Relaxed surfaces of Ti2ON2 (Ibca)

Miller indices refer to the conventional cell with roughly a = 9.5 Å, b = 9.5 Å, c = 9.5 Å. A slab's termination, or an adsorbate's site, needn't be the most stable one. Unless it was free, the lattice is the bulk crystal's, which may come from another functional.

A (111) slab (64 N, 32 O and 64 Ti atoms), relaxed in r2SCAN:
160
Lattice="13.3154 0 0 -6.6206 11.5385 0 0 0 24.8884" pbc="T T F"
O -5.123 10.59 7.308
N -0.003 1.839 7.383
N 5.011 10.666 7.411
N 3.323 1.715 7.651
N 10.101 2.066 7.654
O 6.374 7.724 7.68
N 6.456 1.94 7.752
N 5.087 4.919 7.8
N -1.843 4.617 7.875
O 8.307 4.624 7.874
O 3.612 7.653 7.908
N -1.782 10.83 7.898
Ti 13.248 0.045 8.051
Ti 8.287 2.494 8.234
Ti 4.802 2.98 8.156
Ti 6.79 5.877 8.227
Ti 10.316 0.247 8.334
Ti 1.617 2.392 8.295
Ti -1.511 2.819 8.328
Ti 7.889 8.887 8.298
Ti -3.574 11.406 8.304
Ti 6.463 0.098 8.452
Ti 9.912 5.64 8.46
Ti 3.431 5.827 8.475
O -1.822 7.114 8.481
Ti 4.921 9.037 8.454
Ti -0.362 5.682 8.695
N 1.433 6.43 8.661
Ti -1.702 9.027 8.714
N 0.365 9.548 8.708
Ti 1.912 8.489 8.752
N 8.495 7.027 8.901
N 8.418 0.687 9.036
O 2.91 3.884 8.989
O 0.323 3.749 9.149
N -3.663 9.416 9.122
N 3.222 9.931 9.142
N 1.465 0.842 9.339
N 6.659 9.761 9.338
O 11.763 0.847 9.383
N 5.132 2.947 10.092
O 8.159 3.084 10.084
N 6.535 5.655 10.104
N 10.015 5.456 10.324
N 3.571 5.994 10.337
O 6.212 0.103 10.361
N 11.438 3.2 10.537
N -0.363 5.852 10.554
O 1.738 8.357 10.65
N 4.797 8.38 10.599
N -1.532 8.872 10.608
O -2.965 11.534 10.583
Ti 8.279 6.452 10.727
Ti 3.525 3.958 10.814
Ti 1.594 6.295 10.848
Ti 8.07 1.077 10.906
Ti 0.272 9.782 10.903
Ti -0.103 3.767 11.023
Ti -1.975 6.928 11.007
Ti -3.417 9.694 10.991
Ti 6.58 3.829 11.136
Ti 3.392 9.642 11.059
Ti 1.827 0.805 11.213
Ti 4.872 1.34 11.349
Ti 11.597 1.354 11.322
Ti 9.708 3.647 11.31
Ti 5.212 6.658 11.3
Ti 6.349 9.474 11.294
N -5.199 10.416 11.547
O 4.859 10.847 11.479
N 0.217 1.916 11.556
O -3.752 7.74 11.636
N 1.775 10.838 11.631
N 1.754 4.571 11.663
N 9.675 1.732 11.767
N 3.176 2.263 11.757
O 6.982 7.609 11.802
N 6.651 2.105 12.091
O 5.064 4.659 12.123
N 8.143 4.783 12.08
N -1.597 6.784 12.808
O 1.482 6.908 12.766
N -0.104 9.463 12.797
O -0.436 3.958 13.087
N 3.371 9.305 13.132
N -3.128 9.835 13.121
N 4.793 6.996 13.225
N 4.772 0.729 13.258
N 11.745 1.151 13.341
O 10.298 3.827 13.252
N 6.33 9.651 13.332
O 1.687 0.72 13.409
Ti 1.675 10.227 13.539
Ti 0.198 2.093 13.595
Ti 1.335 4.91 13.588
Ti -3.162 7.92 13.578
Ti -5.05 10.213 13.566
Ti 4.719 10.763 13.675
Ti 3.154 1.926 13.829
Ti -0.034 7.739 13.752
Ti 9.964 1.873 13.898
Ti 8.522 4.639 13.882
Ti 6.649 7.8 13.866
Ti 6.275 1.786 13.986
Ti 4.952 5.273 14.04
Ti -1.523 10.49 13.983
Ti 3.021 7.609 14.075
O 4.809 3.21 14.239
Ti -1.733 5.115 14.161
O 9.512 0.034 14.306
N 8.078 2.695 14.28
N 1.749 3.187 14.289
N 6.909 5.716 14.335
N 8.424 8.367 14.351
O 0.334 11.464 14.527
N 2.976 5.573 14.551
N -3.469 6.111 14.565
N 0.011 5.912 14.785
O -1.612 8.483 14.804
N 1.415 8.621 14.796
O -5.217 10.72 15.506
N 5.082 10.726 15.549
N -0.112 1.807 15.55
N 3.324 1.636 15.747
O 6.223 7.819 15.739
N 10.21 2.152 15.767
O 3.636 7.683 15.899
N -1.871 10.881 15.852
N -1.949 4.54 15.988
Ti 4.634 3.079 16.137
N 6.181 2.019 16.18
Ti 8.248 2.541 16.175
N 5.114 5.138 16.227
Ti 6.908 5.886 16.194
Ti 1.626 2.531 16.434
O 8.368 4.454 16.408
Ti 3.116 5.74 16.414
Ti -3.366 5.927 16.429
Ti 0.083 11.469 16.437
Ti 10.121 0.161 16.584
Ti -1.343 2.68 16.591
Ti 8.057 8.748 16.561
Ti 4.929 9.175 16.593
Ti -3.769 11.321 16.554
Ti -0.243 5.69 16.662
Ti 1.744 8.588 16.733
Ti -1.74 9.074 16.655
Ti 6.614 11.522 16.837
N 8.329 0.737 16.991
O 2.934 3.915 16.981
O -1.761 6.944 17.014
N 8.389 6.95 17.013
N 1.459 6.648 17.088
N 0.091 9.627 17.137
O 0.172 3.843 17.208
N -3.555 9.501 17.234
N 3.224 9.853 17.237
N 1.535 0.902 17.477
N 6.55 9.728 17.505
O 11.67 0.977 17.58
